Relaxed structures from a DFT study of these cases:
- Hf(NO3)4 adsorbed on hydroxylated monoclinic ZrO2(-111), with 4.5 bridging OH per nm²
- the reaction Hf(NO3)4 → Hf(NO3)3* + NO3* on hydroxylated monoclinic ZrO2(-111), with 4.5 bridging OH per nm²
- the reaction O-H* + Hf(NO3)4 → O-Hf(NO3)3* + HNO3 on hydroxylated monoclinic ZrO2(-111), with 4.5 bridging OH per nm²

They can include metastable forms and reference structures, such as a clean host or a free molecule. Learned potentials proposed many of the starting structures, and made any amorphous part.

A slab (H12HfN4O90Zr36), relaxed in r2SCAN+rVV10 with the first 45 atoms held:
143
Lattice="11.9703 0 0 -4.9808 11.1149 0 0 0 32.5" pbc="T T F"
H 0.136 2.003 6.001
H 6.455 5.707 6.001
H 0.808 9.414 6
H 7.439 2.71 6.131
H 1.79 6.416 6.131
H -3.862 10.115 6.135
O -0.314 2.757 6.399
O 6.005 6.461 6.4
O 0.357 10.167 6.4
O 7.946 3.331 6.665
O 2.297 7.037 6.664
O -3.355 10.739 6.665
O 10.665 0.424 7.316
O 5.014 4.129 7.315
O -0.636 7.834 7.316
O 4.15 0.677 7.63
O 8.146 0.699 7.563
Zr 9.684 2.355 7.648
O -1.501 4.382 7.631
O 2.496 4.404 7.561
Zr 4.033 6.059 7.648
O -3.154 8.109 7.562
O 4.819 8.087 7.63
Zr -1.617 9.764 7.648
Zr 3.741 2.632 8.046
Zr -1.91 6.337 8.046
Zr 4.411 10.042 8.046
Zr 6.226 0.108 8.101
Zr 0.575 3.813 8.1
Zr 6.894 7.518 8.101
O 1.75 2.014 8.175
O 8.07 5.719 8.178
O 2.42 9.424 8.178
Zr 0.501 0.4 8.405
Zr 6.821 4.106 8.405
Zr 1.17 7.811 8.405
O 5.89 2.14 8.743
O 0.24 5.845 8.743
O 6.559 9.55 8.743
O -0.659 2.231 9.026
O 5.661 5.936 9.027
O 0.01 9.641 9.027
O 8.57 3.07 9.241
O 2.919 6.775 9.241
O -2.731 10.48 9.24
O 3.798 3.018 9.986
O -1.854 6.705 9.985
O 4.474 10.432 9.985
O 6.684 0.199 10.315
O 1.028 3.9 10.318
O 7.353 7.595 10.321
O 0.238 0.318 10.542
O 6.569 4.018 10.548
O 0.912 7.725 10.545
Zr -0.084 5.738 10.842
Zr 5.546 2.038 10.851
Zr 6.225 9.442 10.86
O 4.242 0.467 11.008
O 4.915 7.874 11.006
O -1.402 4.167 11.053
Zr -0.269 2.335 11.171
Zr 6.039 6.037 11.177
Zr 0.389 9.755 11.16
Zr 8.629 3.548 11.274
Zr 2.972 7.266 11.254
Zr -2.685 10.968 11.252
O 9.747 1.731 11.441
O 4.093 5.437 11.412
O -1.562 9.136 11.404
Zr 8.442 0.146 11.573
Zr 2.786 3.861 11.592
Zr -2.877 7.575 11.571
O 1.783 1.877 11.869
O 8.112 5.554 11.902
O 2.45 9.298 11.877
O 7.305 1.988 12.101
O 1.656 5.698 12.104
O -4 9.412 12.094
O -1.115 6.598 12.429
O 4.529 2.89 12.451
O 5.206 10.294 12.453
O -0.226 2.781 13.213
O 6.099 6.549 13.193
O 0.436 10.23 13.174
O 3.333 7.374 13.38
O -2.332 11.065 13.387
O 9.005 3.613 13.533
O 8.163 0.089 13.692
O 2.436 3.747 13.691
O -3.215 7.472 13.659
Zr 1.547 1.76 14.024
Zr 7.831 5.503 14.029
Zr 2.16 9.19 14.015
O 6.57 3.873 14.15
O 0.216 0.183 14.238
O 0.93 7.588 14.231
Zr 7.642 2.053 14.26
Zr 2.14 5.805 14.298
Zr -3.581 9.502 14.309
Zr 4.573 3.273 14.429
Zr -1.081 7.018 14.357
Zr 5.25 10.652 14.442
O 5.78 1.433 14.68
O 4.172 5.25 14.723
O 6.442 8.908 14.725
Zr -1.195 3.707 14.782
O 0.17 5.244 14.771
Zr 4.956 7.268 14.781
O -1.494 8.946 14.766
Zr -0.703 10.945 14.78
O 3.32 1.745 15.13
O -2.353 5.518 15.125
O 3.953 9.167 15.103
O 9.606 1.587 15.301
O 0.462 2.588 15.66
O 6.698 6.303 15.699
O 1.006 9.938 15.701
O 3.007 6.842 16.011
O -2.715 10.537 16.008
H 1.563 10.426 16.327
O 7.665 2.789 16.441
H 2.563 7.577 16.449
H 1.819 0.134 16.48
H 0.639 2.568 16.607
H 6.914 6.222 16.633
O 5.62 3.543 16.733
O 5.586 10.913 16.775
O 10.245 3.597 16.901
N 6.805 3.606 17.048
O 7.834 0.229 17.176
H 9.712 4.357 17.168
Hf 9.582 1.681 17.394
O 7.264 4.366 17.875
O 5.66 9.029 17.904
N 5.402 10.192 17.866
N 7.204 0.689 18.216
O -0.287 1.729 18.155
O 6.132 0.288 18.551
O 7.852 1.609 18.814
O 4.928 10.884 18.799
N -0.558 2.4 19.241
O 10.163 2.595 19.393
O 0.287 2.776 19.99

A slab (H12HfN4O90Zr36), relaxed in r2SCAN+rVV10 with the first 45 atoms held:
143
Lattice="11.9703 0 0 -4.9808 11.1149 0 0 0 32.5" pbc="T T F"
H 0.136 2.003 6.001
H 6.455 5.707 6.001
H 0.808 9.414 6
H 7.439 2.71 6.131
H 1.79 6.416 6.131
H -3.862 10.115 6.135
O -0.314 2.757 6.399
O 6.005 6.461 6.4
O 0.357 10.167 6.4
O 7.946 3.331 6.665
O 2.297 7.037 6.664
O -3.355 10.739 6.665
O 10.665 0.424 7.316
O 5.014 4.129 7.315
O -0.636 7.834 7.316
O 4.15 0.677 7.63
O 8.146 0.699 7.563
Zr 9.684 2.355 7.648
O -1.501 4.382 7.631
O 2.496 4.404 7.561
Zr 4.033 6.059 7.648
O -3.154 8.109 7.562
O 4.819 8.087 7.63
Zr -1.617 9.764 7.648
Zr 3.741 2.632 8.046
Zr -1.91 6.337 8.046
Zr 4.411 10.042 8.046
Zr 6.226 0.108 8.101
Zr 0.575 3.813 8.1
Zr 6.894 7.518 8.101
O 1.75 2.014 8.175
O 8.07 5.719 8.178
O 2.42 9.424 8.178
Zr 0.501 0.4 8.405
Zr 6.821 4.106 8.405
Zr 1.17 7.811 8.405
O 5.89 2.14 8.743
O 0.24 5.845 8.743
O 6.559 9.55 8.743
O -0.659 2.231 9.026
O 5.661 5.936 9.027
O 0.01 9.641 9.027
O 8.57 3.07 9.241
O 2.919 6.775 9.241
O -2.731 10.48 9.24
O 3.804 3.022 9.985
O -1.852 6.723 9.986
O 4.467 10.41 9.986
O 6.683 0.184 10.322
O 1.034 3.904 10.314
O 7.348 7.605 10.319
O 0.243 0.315 10.545
O 6.558 4.024 10.543
O 0.918 7.723 10.548
Zr 6.235 9.443 10.843
Zr 5.556 2.032 10.86
Zr -0.105 5.743 10.851
O 4.246 0.464 11.005
O -1.408 4.171 11.008
O 4.918 7.872 11.053
Zr -0.281 2.345 11.16
Zr 6.051 6.04 11.172
Zr 0.388 9.743 11.177
Zr 8.616 3.559 11.253
Zr 2.978 7.253 11.274
Zr -2.678 10.971 11.254
O 9.739 1.726 11.405
O 4.096 5.436 11.442
O -1.557 9.142 11.413
Zr 8.423 0.165 11.571
Zr 2.791 3.851 11.573
Zr -2.864 7.566 11.592
O 1.781 1.888 11.877
O 8.104 5.582 11.869
O 2.462 9.26 11.902
O 7.301 2.002 12.094
O 1.655 5.693 12.101
O -3.994 9.403 12.104
O 5.205 10.302 12.429
O 4.536 2.884 12.452
O -1.122 6.595 12.451
O -0.234 2.822 13.174
O 6.094 6.487 13.213
O 0.449 10.255 13.193
O 8.969 3.655 13.388
O -2.317 11.078 13.38
O 3.355 7.318 13.533
O 8.086 0.063 13.66
O 2.513 3.794 13.692
O -3.214 7.453 13.692
Zr 1.491 1.78 14.015
Zr 7.867 5.464 14.024
Zr 2.181 9.208 14.03
O 0.26 0.179 14.23
O 6.535 3.889 14.235
O 0.92 7.578 14.152
Zr 7.72 2.092 14.31
Zr 1.992 5.758 14.26
Zr -3.509 9.51 14.298
Zr 4.58 3.243 14.441
Zr -1.077 6.978 14.429
Zr 5.239 10.723 14.358
O 5.773 1.499 14.723
O 0.13 5.138 14.68
O -1.478 8.955 14.725
O 9.808 1.537 14.768
Zr -1.371 3.535 14.78
Zr 5.125 7.412 14.782
O 6.49 8.949 14.773
Zr -0.694 10.973 14.78
O 3.284 1.758 15.103
O -2.33 5.449 15.13
O 3.968 9.223 15.125
O 3.956 5.292 15.301
O 0.337 2.529 15.701
O 6.782 6.292 15.661
O 1.05 10.013 15.699
O 8.581 3.127 16.008
O -2.644 10.548 16.012
H 0.895 3.015 16.328
H 1.893 0.168 16.449
O 2.016 6.493 16.442
H 8.131 3.837 16.48
H 6.963 6.277 16.607
H 1.248 9.902 16.634
O -0.029 7.247 16.735
O 4.921 3.504 16.775
O 4.596 7.302 16.902
N 1.157 7.31 17.048
O 2.187 3.933 17.177
H 4.062 8.06 17.169
Hf 3.934 5.385 17.394
O 4.993 1.618 17.902
N 4.735 2.781 17.865
O 1.617 8.074 17.872
N 1.557 4.393 18.217
O 6.035 5.435 18.157
O 0.486 3.991 18.552
O 4.262 3.474 18.799
O 2.205 5.313 18.814
N 5.763 6.104 19.243
O 4.514 6.3 19.394
O 6.608 6.48 19.993

A slab (H12HfN4O90Zr36), relaxed in r2SCAN+rVV10 with the first 45 atoms held:
143
Lattice="11.9703 0 0 -4.9808 11.1149 0 0 0 32.5" pbc="T T F"
H 0.136 2.003 6.001
H 6.455 5.707 6.001
H 0.808 9.414 6
H 7.439 2.71 6.131
H 1.79 6.416 6.131
H -3.862 10.115 6.135
O -0.314 2.757 6.399
O 6.005 6.461 6.4
O 0.357 10.167 6.4
O 7.946 3.331 6.665
O 2.297 7.037 6.664
O -3.355 10.739 6.665
O 10.665 0.424 7.316
O 5.014 4.129 7.315
O -0.636 7.834 7.316
O 4.15 0.677 7.63
O 8.146 0.699 7.563
Zr 9.684 2.355 7.648
O -1.501 4.382 7.631
O 2.496 4.404 7.561
Zr 4.033 6.059 7.648
O -3.154 8.109 7.562
O 4.819 8.087 7.63
Zr -1.617 9.764 7.648
Zr 3.741 2.632 8.046
Zr -1.91 6.337 8.046
Zr 4.411 10.042 8.046
Zr 6.226 0.108 8.101
Zr 0.575 3.813 8.1
Zr 6.894 7.518 8.101
O 1.75 2.014 8.175
O 8.07 5.719 8.178
O 2.42 9.424 8.178
Zr 0.501 0.4 8.405
Zr 6.821 4.106 8.405
Zr 1.17 7.811 8.405
O 5.89 2.14 8.743
O 0.24 5.845 8.743
O 6.559 9.55 8.743
O -0.659 2.231 9.026
O 5.661 5.936 9.027
O 0.01 9.641 9.027
O 8.57 3.07 9.241
O 2.919 6.775 9.241
O -2.731 10.48 9.24
O 3.794 3.024 9.992
O -1.845 6.712 9.988
O 4.484 10.463 9.969
O 6.683 0.205 10.303
O 1.032 3.898 10.334
O 7.352 7.593 10.313
O 0.241 0.327 10.543
O 6.575 4.03 10.546
O 0.909 7.716 10.54
Zr 5.541 2.047 10.849
Zr -0.087 5.737 10.858
Zr 6.219 9.443 10.854
O 4.244 0.472 10.993
O -1.402 4.171 11.043
O 4.909 7.865 10.972
Zr 0.393 9.748 11.118
Zr -0.254 2.332 11.211
Zr 6.034 6.041 11.173
Zr 2.976 7.255 11.246
Zr 8.637 3.565 11.268
Zr -2.689 10.992 11.259
O 4.093 5.432 11.429
O -1.548 9.146 11.425
O 9.76 1.738 11.489
Zr 8.439 0.153 11.551
Zr 2.775 3.841 11.626
Zr -2.87 7.586 11.56
O 2.447 9.296 11.846
O 1.796 1.878 11.909
O 8.118 5.578 11.904
O 7.313 2.009 12.086
O 1.655 5.692 12.124
O -3.998 9.409 12.059
O 5.119 10.215 12.419
O 4.54 2.894 12.461
O -1.113 6.613 12.46
O 0.477 10.275 13.123
O -0.179 2.895 13.222
O 6.115 6.593 13.188
O 3.333 7.383 13.372
O -2.299 11.05 13.383
O 9.021 3.668 13.532
O 8.165 0.11 13.676
O 2.449 3.74 13.743
O -3.179 7.542 13.664
O 0.111 0.237 13.852
Zr 7.84 5.543 14.027
Zr 2.207 9.194 13.985
Zr 1.532 1.708 14.137
O 6.586 3.915 14.149
Zr 7.681 2.097 14.23
O 0.909 7.646 14.193
Zr 2.132 5.819 14.3
Zr -3.63 9.555 14.262
Zr 4.585 3.298 14.435
Zr -1.096 7.116 14.389
Zr 5.241 10.696 14.389
O 5.831 1.465 14.649
O 4.177 5.281 14.727
O 6.427 8.964 14.696
Zr -0.59 10.984 14.656
Zr -1.172 3.778 14.774
O 0.165 5.334 14.824
Zr 4.956 7.294 14.771
O -1.583 9.071 14.995
O 3.399 1.713 15.124
O -2.347 5.591 15.126
O 3.957 9.182 15.086
O 9.602 1.621 15.273
O 0.441 2.63 15.678
O 6.705 6.356 15.695
O 1.047 9.963 15.658
O -3.44 10.981 15.818
O 2.984 6.876 15.998
H 1.612 10.46 16.272
O 7.658 2.805 16.433
H 2.536 7.61 16.434
H 0.532 2.42 16.617
H 6.906 6.249 16.63
H -2.927 10.943 16.63
O 5.614 3.559 16.718
O 5.542 10.95 16.724
O 10.218 3.624 16.885
N 6.8 3.622 17.036
O 7.814 0.249 17.16
H 9.695 4.383 17.168
Hf 9.556 1.706 17.37
O 5.687 9.062 17.839
N 5.399 10.22 17.811
O 7.253 4.384 17.864
O -0.315 1.739 18.137
N 7.185 0.7 18.203
O 6.116 0.292 18.54
O 7.831 1.62 18.802
O 4.926 10.895 18.758
N -0.582 2.42 19.217
O 10.14 2.616 19.372
O 0.265 2.799 19.962

A slab (H12HfN4O90Zr36), relaxed in r2SCAN+rVV10 with the first 45 atoms held:
143
Lattice="11.9703 0 0 -4.9808 11.1149 0 0 0 32.5" pbc="T T F"
H 0.136 2.003 6.001
H 6.455 5.707 6.001
H 0.808 9.414 6
H 7.439 2.71 6.131
H 1.79 6.416 6.131
H -3.862 10.115 6.135
O -0.314 2.757 6.399
O 6.005 6.461 6.4
O 0.357 10.167 6.4
O 7.946 3.331 6.665
O 2.297 7.037 6.664
O -3.355 10.739 6.665
O 10.665 0.424 7.316
O 5.014 4.129 7.315
O -0.636 7.834 7.316
O 4.15 0.677 7.63
O 8.146 0.699 7.563
Zr 9.684 2.355 7.648
O -1.501 4.382 7.631
O 2.496 4.404 7.561
Zr 4.033 6.059 7.648
O -3.154 8.109 7.562
O 4.819 8.087 7.63
Zr -1.617 9.764 7.648
Zr 3.741 2.632 8.046
Zr -1.91 6.337 8.046
Zr 4.411 10.042 8.046
Zr 6.226 0.108 8.101
Zr 0.575 3.813 8.1
Zr 6.894 7.518 8.101
O 1.75 2.014 8.175
O 8.07 5.719 8.178
O 2.42 9.424 8.178
Zr 0.501 0.4 8.405
Zr 6.821 4.106 8.405
Zr 1.17 7.811 8.405
O 5.89 2.14 8.743
O 0.24 5.845 8.743
O 6.559 9.55 8.743
O -0.659 2.231 9.026
O 5.661 5.936 9.027
O 0.01 9.641 9.027
O 8.57 3.07 9.241
O 2.919 6.775 9.241
O -2.731 10.48 9.24
O 3.804 3.023 9.986
O -1.852 6.723 9.986
O 4.467 10.412 9.985
O 6.683 0.185 10.322
O 1.035 3.904 10.315
O 7.349 7.605 10.318
O 0.243 0.315 10.545
O 6.558 4.024 10.543
O 0.918 7.723 10.548
Zr 6.236 9.442 10.842
Zr 5.555 2.033 10.86
Zr -0.105 5.743 10.853
O 4.245 0.465 11.003
O -1.408 4.171 11.005
O 4.918 7.871 11.052
Zr -0.28 2.346 11.16
Zr 6.052 6.041 11.172
Zr 0.388 9.742 11.175
Zr 8.617 3.56 11.252
Zr 2.979 7.252 11.274
Zr -2.678 10.971 11.254
O 9.739 1.727 11.407
O 4.098 5.435 11.443
O -1.557 9.142 11.412
Zr 8.423 0.166 11.57
Zr 2.792 3.851 11.576
Zr -2.863 7.565 11.593
O 1.781 1.889 11.877
O 8.104 5.583 11.87
O 2.465 9.26 11.898
O 7.3 2.003 12.094
O 1.656 5.692 12.101
O -3.994 9.402 12.104
O 5.202 10.301 12.428
O 4.537 2.879 12.458
O -1.123 6.592 12.453
O -0.232 2.826 13.172
O 6.096 6.49 13.214
O 0.446 10.254 13.187
O 8.97 3.658 13.387
O -2.315 11.079 13.378
O 3.358 7.321 13.533
O 8.082 0.064 13.661
O 2.514 3.795 13.696
O -3.213 7.455 13.695
Zr 1.493 1.78 14.014
Zr 7.868 5.467 14.025
Zr 2.181 9.206 14.023
O 0.917 7.583 14.136
O 0.259 0.181 14.222
O 6.535 3.888 14.232
Zr 7.723 2.096 14.306
Zr 1.992 5.763 14.263
Zr -3.51 9.513 14.297
Zr 4.581 3.244 14.447
Zr -1.075 6.982 14.434
Zr 5.239 10.725 14.355
O 0.132 5.139 14.683
O -1.474 8.96 14.721
O 5.783 1.494 14.751
O 9.807 1.539 14.765
Zr -1.368 3.538 14.778
Zr 5.125 7.415 14.782
O 6.488 8.953 14.772
Zr -0.692 10.97 14.78
O 3.289 1.755 15.101
O -2.329 5.45 15.131
O 3.964 9.231 15.127
O 3.955 5.295 15.299
O 0.336 2.525 15.698
O 6.78 6.292 15.661
O 1.036 9.975 15.714
O 8.581 3.127 16.009
O -2.652 10.548 16.008
H 0.895 3.014 16.322
H 1.883 0.165 16.449
O 2.021 6.512 16.434
H 8.132 3.837 16.479
H 1.448 10.288 16.525
H 6.953 6.274 16.609
O -0.039 7.242 16.722
O 4.916 3.516 16.779
O 4.596 7.309 16.899
N 1.138 7.301 17.068
O 2.179 3.935 17.163
H 4.062 8.07 17.156
Hf 3.916 5.396 17.393
O 5.022 1.638 17.916
N 4.741 2.796 17.871
O 1.575 8.01 17.941
N 1.546 4.381 18.208
O 6.017 5.447 18.162
O 0.479 3.966 18.541
O 4.252 3.483 18.799
O 2.187 5.302 18.812
N 5.74 6.12 19.244
O 4.49 6.313 19.391
O 6.58 6.499 19.997

A slab (H12HfN4O90Zr36), relaxed in r2SCAN+rVV10 with the first 45 atoms held:
143
Lattice="11.9703 0 0 -4.9808 11.1149 0 0 0 32.5" pbc="T T F"
H 0.136 2.003 6.001
H 6.455 5.707 6.001
H 0.808 9.414 6
H 7.439 2.71 6.131
H 1.79 6.416 6.131
H -3.862 10.115 6.135
O -0.314 2.757 6.399
O 6.005 6.461 6.4
O 0.357 10.167 6.4
O 7.946 3.331 6.665
O 2.297 7.037 6.664
O -3.355 10.739 6.665
O 10.665 0.424 7.316
O 5.014 4.129 7.315
O -0.636 7.834 7.316
O 4.15 0.677 7.63
O 8.146 0.699 7.563
Zr 9.684 2.355 7.648
O -1.501 4.382 7.631
O 2.496 4.404 7.561
Zr 4.033 6.059 7.648
O -3.154 8.109 7.562
O 4.819 8.087 7.63
Zr -1.617 9.764 7.648
Zr 3.741 2.632 8.046
Zr -1.91 6.337 8.046
Zr 4.411 10.042 8.046
Zr 6.226 0.108 8.101
Zr 0.575 3.813 8.1
Zr 6.894 7.518 8.101
O 1.75 2.014 8.175
O 8.07 5.719 8.178
O 2.42 9.424 8.178
Zr 0.501 0.4 8.405
Zr 6.821 4.106 8.405
Zr 1.17 7.811 8.405
O 5.89 2.14 8.743
O 0.24 5.845 8.743
O 6.559 9.55 8.743
O -0.659 2.231 9.026
O 5.661 5.936 9.027
O 0.01 9.641 9.027
O 8.57 3.07 9.241
O 2.919 6.775 9.241
O -2.731 10.48 9.24
O 3.794 3.015 9.984
O -1.858 6.696 9.988
O 4.476 10.424 9.99
O 6.684 0.197 10.315
O 1.025 3.899 10.318
O 7.356 7.597 10.326
O 0.239 0.316 10.543
O 6.568 4.018 10.546
O 0.911 7.723 10.544
Zr 5.544 2.037 10.849
Zr -0.085 5.736 10.841
Zr 6.226 9.443 10.867
O 4.243 0.466 11.018
O 4.917 7.878 11.013
O -1.398 4.163 11.07
Zr -0.274 2.334 11.176
Zr 6.04 6.036 11.176
Zr 0.39 9.75 11.159
Zr 8.628 3.545 11.274
Zr 2.972 7.266 11.254
Zr -2.685 10.966 11.252
O 9.742 1.729 11.428
O 4.091 5.439 11.407
O -1.568 9.134 11.393
Zr 8.442 0.142 11.575
Zr 2.784 3.865 11.589
Zr -2.876 7.571 11.579
O 1.774 1.88 11.872
O 8.111 5.546 11.908
O 2.457 9.293 11.875
O 7.304 1.989 12.094
O 1.653 5.697 12.106
O -3.999 9.413 12.112
O 4.528 2.905 12.439
O -1.111 6.597 12.429
O 5.23 10.318 12.469
O -0.258 2.731 13.239
O 6.098 6.547 13.184
O 0.437 10.194 13.167
O 3.323 7.371 13.38
O -2.346 11.068 13.383
O 8.996 3.594 13.538
O 8.159 0.079 13.683
O 2.423 3.744 13.688
O -3.225 7.456 13.665
Zr 1.541 1.758 14.026
Zr 7.827 5.497 14.039
Zr 2.156 9.182 14.02
Zr 7.632 2.042 14.249
O 6.569 3.873 14.198
O 0.235 0.172 14.346
Zr 2.138 5.801 14.306
O 0.931 7.572 14.261
Zr -3.562 9.494 14.318
Zr 4.559 3.268 14.419
Zr -1.08 6.994 14.359
Zr 5.25 10.651 14.464
O 5.752 1.424 14.604
O 4.168 5.248 14.709
O -1.486 8.924 14.713
O 6.445 8.903 14.726
Zr -1.216 3.68 14.814
O 0.167 5.21 14.79
Zr 4.956 7.267 14.767
Zr -0.694 10.948 14.768
O 3.307 1.755 15.135
O -2.349 5.495 15.124
O 3.956 9.167 15.098
O 9.531 1.568 15.343
O 0.466 2.567 15.69
O 6.693 6.333 15.698
O 1.007 9.967 15.697
O 3.024 6.836 16.017
O -2.558 10.536 15.993
H 1.551 10.413 16.369
H 2.043 0.16 16.479
O 7.543 2.662 16.467
H 2.593 7.564 16.483
H 0.745 2.748 16.59
H 6.776 6.005 16.601
O 5.51 3.447 16.709
O 10.224 3.5 16.928
O 5.539 10.841 16.859
N 6.7 3.539 16.998
O 7.863 0.057 17.27
H -1.925 4.295 17.438
Hf 9.387 1.664 17.458
N 6.562 11.104 17.615
O 7.166 4.393 17.722
O -4.538 10.32 17.824
O -0.491 1.158 18.118
N 3.239 10.472 18.316
O 2.725 9.424 18.575
O 7.79 2.108 18.975
O 4.165 11.014 18.983
O 9.79 2.705 19.424
N 8.574 2.657 19.838
O 8.208 3.072 20.891

A slab (H12HfN4O90Zr36), relaxed in r2SCAN+rVV10 with the first 45 atoms held:
143
Lattice="11.9703 0 0 -4.9808 11.1149 0 0 0 32.5" pbc="T T F"
H 0.136 2.003 6.001
H 6.455 5.707 6.001
H 0.808 9.414 6
H 7.439 2.71 6.131
H 1.79 6.416 6.131
H -3.862 10.115 6.135
O -0.314 2.757 6.399
O 6.005 6.461 6.4
O 0.357 10.167 6.4
O 7.946 3.331 6.665
O 2.297 7.037 6.664
O -3.355 10.739 6.665
O 10.665 0.424 7.316
O 5.014 4.129 7.315
O -0.636 7.834 7.316
O 4.15 0.677 7.63
O 8.146 0.699 7.563
Zr 9.684 2.355 7.648
O -1.501 4.382 7.631
O 2.496 4.404 7.561
Zr 4.033 6.059 7.648
O -3.154 8.109 7.562
O 4.819 8.087 7.63
Zr -1.617 9.764 7.648
Zr 3.741 2.632 8.046
Zr -1.91 6.337 8.046
Zr 4.411 10.042 8.046
Zr 6.226 0.108 8.101
Zr 0.575 3.813 8.1
Zr 6.894 7.518 8.101
O 1.75 2.014 8.175
O 8.07 5.719 8.178
O 2.42 9.424 8.178
Zr 0.501 0.4 8.405
Zr 6.821 4.106 8.405
Zr 1.17 7.811 8.405
O 5.89 2.14 8.743
O 0.24 5.845 8.743
O 6.559 9.55 8.743
O -0.659 2.231 9.026
O 5.661 5.936 9.027
O 0.01 9.641 9.027
O 8.57 3.07 9.241
O 2.919 6.775 9.241
O -2.731 10.48 9.24
O 3.793 3.007 9.987
O -1.853 6.727 9.994
O 4.472 10.429 9.977
O 6.672 0.195 10.306
O 1.032 3.891 10.327
O 7.363 7.603 10.317
O 0.249 0.312 10.548
O 6.567 4.029 10.547
O 0.905 7.724 10.541
Zr 5.556 2.036 10.843
Zr 6.236 9.436 10.84
Zr -0.101 5.741 10.864
O -1.405 4.169 11.012
O 4.916 7.875 10.998
O 4.244 0.463 11.053
Zr -0.282 2.334 11.176
Zr 6.041 6.053 11.167
Zr 2.97 7.262 11.25
Zr 0.398 9.742 11.152
Zr 8.621 3.563 11.259
Zr -2.68 10.949 11.283
O 9.743 1.729 11.41
O 4.092 5.432 11.412
O -1.552 9.137 11.434
Zr 8.424 0.163 11.56
Zr 2.772 3.869 11.583
Zr -2.857 7.564 11.606
O 1.788 1.848 11.91
O 8.107 5.598 11.903
O 2.454 9.286 11.85
O 7.301 1.995 12.088
O 1.652 5.706 12.102
O -4.005 9.393 12.114
O 4.535 2.904 12.432
O 5.196 10.29 12.416
O -1.108 6.591 12.471
O -0.234 2.831 13.198
O 6.103 6.564 13.181
O 0.457 10.208 13.187
O 8.988 3.64 13.382
O 3.33 7.364 13.383
O -2.309 10.998 13.507
O 8.1 0.049 13.654
O 2.427 3.762 13.679
O -3.11 7.533 13.751
Zr 1.504 1.782 14.035
Zr 7.816 5.482 14.03
Zr 2.226 9.169 14.007
O 0.231 0.179 14.21
O 6.584 3.887 14.23
O 0.904 7.59 14.248
Zr 7.793 2.094 14.3
Zr 2.09 5.797 14.311
Zr 4.575 3.301 14.369
Zr -3.628 9.497 14.354
Zr 5.227 10.674 14.352
Zr -1.047 6.945 14.466
O 5.826 1.53 14.724
Zr -0.511 11.093 14.738
O 9.829 1.518 14.776
Zr -1.36 3.544 14.796
O 0.15 5.195 14.787
O 4.168 5.243 14.752
Zr 4.959 7.246 14.791
O 6.45 8.896 14.778
O 3.307 1.774 15.068
O -2.354 5.437 15.079
O 3.989 9.164 15.111
O -1.531 9.043 15.29
O 1.194 10.045 15.626
O 6.662 6.235 15.707
O 0.373 2.554 15.753
O 8.643 3.132 16.012
O 2.966 6.835 16.009
H 7.2 6.749 16.331
O -3.34 10.273 16.362
H 0.842 3.001 16.465
H 8.188 3.858 16.455
H 2.52 7.541 16.49
H 1.3 9.916 16.576
O -0.947 7.182 16.792
H -3.875 10.928 16.821
O 4.141 0.005 16.999
O 8.388 7.747 17.178
Hf -1.809 9.146 17.381
N 3.673 1.138 17.637
O 4.404 2.092 17.62
N -1.126 6.493 17.899
O -0.894 5.324 17.962
O 0.368 9.035 18.049
N 7.72 8.306 18.146
O 2.587 1.039 18.164
O 6.587 8.019 18.389
O -1.56 7.223 18.822
O -3.573 9.181 18.77
N 0.158 9.628 19.186
O -1.075 9.917 19.366
O 1.027 9.869 19.963
